Relaxed structures: SrPdF6

In SrPdF6, every F atom was replaced by Cl or Br. Each began in the structure of SrPdF6, and the atoms and the lattice relaxed within its symmetry.

SrPdF6 (R-3), relaxed in HSE06 (VASP):
{"group": "R-3", "cell": {"a": 5.548, "c": 15.028}, "sites": [["F", "18f", 0.0043, 0.2808, 0.5737], ["Pd", "3b", 0, 0, 0.5], ["Sr", "3a", 0, 0, 0]]}

SrPdF6 (R-3), relaxed in PBEsol (VASP):
{"group": "R-3", "cell": {"a": 5.321, "c": 15.019}, "sites": [["F", "18f", 0.028, 0.3039, 0.4252], ["Pd", "3b", 0, 0, 0.5], ["Sr", "3a", 0, 0, 0]]}

SrPdF6 (R-3), relaxed in r2SCAN (VASP):
{"group": "R-3", "cell": {"a": 5.253, "c": 15.096}, "sites": [["F", "18f", 0.0201, 0.3948, 0.0918], ["Pd", "3b", 0, 0, 0.5], ["Sr", "3a", 0, 0, 0]]}

SrPdF6 (R-3), relaxed in LDA (GPAW):
{"group": "R-3", "cell": {"a": 5.077, "c": 14.758}, "sites": [["F", "18f", 0.0096, 0.612, 0.0909], ["Pd", "3b", 0, 0, 0.5], ["Sr", "3a", 0, 0, 0]]}

SrPdCl6 (R-3), relaxed in HSE06 (VASP):
{"group": "R-3", "cell": {"a": 6.42, "c": 17.81}, "sites": [["Cl", "18f", 0.0192, 0.623, 0.0921], ["Pd", "3b", 0, 0, 0.5], ["Sr", "3a", 0, 0, 0]]}

SrPdCl6 (R-3), relaxed in PBEsol (VASP):
{"group": "R-3", "cell": {"a": 6.258, "c": 17.634}, "sites": [["Cl", "18f", 0.0066, 0.6095, 0.0914], ["Pd", "3b", 0, 0, 0.5], ["Sr", "3a", 0, 0, 0]]}

SrPdCl6 (R-3), relaxed in LDA (GPAW):
{"group": "R-3", "cell": {"a": 6.115, "c": 17.375}, "sites": [["Cl", "18f", 0.0013, 0.6039, 0.9089], ["Pd", "3b", 0, 0, 0.5], ["Sr", "3a", 0, 0, 0]]}

SrPdBr6 (R-3), relaxed in LDA (GPAW):
{"group": "R-3", "cell": {"a": 6.451, "c": 18.523}, "sites": [["Br", "18f", 0.0065, 0.3974, 0.9088], ["Pd", "3b", 0, 0, 0.5], ["Sr", "3a", 0, 0, 0]]}
